Relaxed crystal structures

DyNiGe2 (Immm), relaxed in PBE:
{"group": "Immm", "cell": {"a": 4.181, "b": 8.533, "c": 15.968}, "sites": [["Dy", "4g", 0, 0.2398, 0], ["Dy", "4i", 0, 0, 0.2046], ["Ni", "8l", 0, 0.2504, 0.3518], ["Ge", "4i", 0, 0, 0.4198], ["Ge", "4j", 0.5, 0, 0.0773], ["Ge", "8l", 0, 0.3423, 0.1953]]}

DyNiGe (Pnma), relaxed in PBE:
{"group": "Pnma", "cell": {"a": 6.941, "b": 4.235, "c": 7.284}, "sites": [["Dy", "4c", -0.0081, 0.25, 0.7061], ["Ni", "4c", 0.1926, 0.25, 0.0816], ["Ge", "4c", 0.3037, 0.25, 0.4111]]}

DyTiGe (P4/nmm), relaxed in PBE:
{"group": "P4/nmm", "origin": 2, "cell": {"a": 4.057, "c": 7.681}, "sites": [["Dy", "2c", 0.25, 0.25, 0.6564], ["Ti", "2a", 0.75, 0.25, 0], ["Ge", "2c", 0.25, 0.25, 0.2433]]}

Dy2MgGe2 (P4/mbm), relaxed in PBE:
{"group": "P4/mbm", "cell": {"a": 7.278, "c": 4.239}, "sites": [["Dy", "4h", 0.1773, 0.6773, 0.5], ["Mg", "2a", 0, 0, 0], ["Ge", "4g", 0.3765, 0.8765, 0]]}

DyCuGe (P63mc), relaxed in PBE:
{"group": "P6_3mc", "cell": {"a": 4.259, "c": 7.278}, "sites": [["Dy", "2a", 0, 0, 0], ["Cu", "2b", "1/3", "2/3", 0.7791], ["Ge", "2b", "1/3", "2/3", 0.2273]]}

Dy2GeTe (R-3m), relaxed in PBE:
{"group": "R-3m", "cell": {"a": 4.237, "c": 21.286}, "sites": [["Dy", "6c", 0, 0, 0.26], ["Ge", "3a", 0, 0, 0], ["Te", "3b", 0, 0, 0.5]]}

Dy2GeTe (I41/amd), relaxed in PBE:
{"group": "I4_1/amd", "origin": 1, "cell": {"a": 6.028, "c": 12.119}, "sites": [["Dy", "8e", 0, 0, 0.2376], ["Ge", "4a", 0, 0, 0], ["Te", "4b", 0, 0, 0.5]]}

Dy2InGe2 (P4/mbm), relaxed in PBE:
{"group": "P4/mbm", "cell": {"a": 7.403, "c": 4.195}, "sites": [["Dy", "4h", 0.1778, 0.6778, 0.5], ["In", "2a", 0, 0, 0], ["Ge", "4g", 0.3783, 0.8783, 0]]}

DyAlGe (Cmcm), relaxed in PBE:
{"group": "Cmcm", "cell": {"a": 4.071, "b": 10.438, "c": 5.77}, "sites": [["Dy", "4c", 0, 0.3105, 0.25], ["Al", "4a", 0, 0, 0], ["Ge", "4c", 0, 0.6062, 0.25]]}

Dy2GeTe (P63/mmc), no spin, relaxed in PBE:
{"group": "P6_3/mmc", "cell": {"a": 4.235, "c": 14.326}, "sites": [["Dy", "4f", "1/3", "2/3", 0.1085], ["Ge", "2a", 0, 0, 0], ["Te", "2d", "1/3", "2/3", 0.75]]}

Dy5Ge3As (P63/mcm), relaxed in PBE:
{"group": "P6_3/mcm", "cell": {"a": 8.732, "c": 6.608}, "sites": [["Dy", "4d", "1/3", "2/3", 0], ["Dy", "6g", 0.2555, 0, 0.25], ["Ge", "6g", 0.6032, 0, 0.25], ["As", "2b", 0, 0, 0]]}
